Relaxed crystal structures

Sc3AlCl3 (Pm-3m), relaxed in r2SCAN+rVV10:
{"group": "Pm-3m", "cell": {"a": 5.321}, "sites": [["Sc", "3c", 0, 0.5, 0.5], ["Al", "1b", 0.5, 0.5, 0.5], ["Cl", "3d", 0.5, 0, 0]]}

GaTh3Se3 (Pm-3m), relaxed in r2SCAN+rVV10:
{"group": "Pm-3m", "cell": {"a": 5.93}, "sites": [["Th", "3c", 0, 0.5, 0.5], ["Ga", "1b", 0.5, 0.5, 0.5], ["Se", "3d", 0.5, 0, 0]]}

Y3AlBr3 (Pm-3m), relaxed in r2SCAN:
{"group": "Pm-3m", "cell": {"a": 5.837}, "sites": [["Y", "3c", 0, 0.5, 0.5], ["Al", "1b", 0.5, 0.5, 0.5], ["Br", "3d", 0.5, 0, 0]]}

Sc3BCl3 (Pm-3m), relaxed in r2SCAN:
{"group": "Pm-3m", "cell": {"a": 5.065}, "sites": [["Sc", "3c", 0, 0.5, 0.5], ["B", "1b", 0.5, 0.5, 0.5], ["Cl", "3d", 0.5, 0, 0]]}

Nb4C3 (Pm-3m), relaxed in r2SCAN+rVV10:
{"group": "Pm-3m", "cell": {"a": 4.44}, "sites": [["C", "3c", 0, 0.5, 0.5], ["Nb", "1b", 0.5, 0.5, 0.5], ["Nb", "3d", 0.5, 0, 0]]}
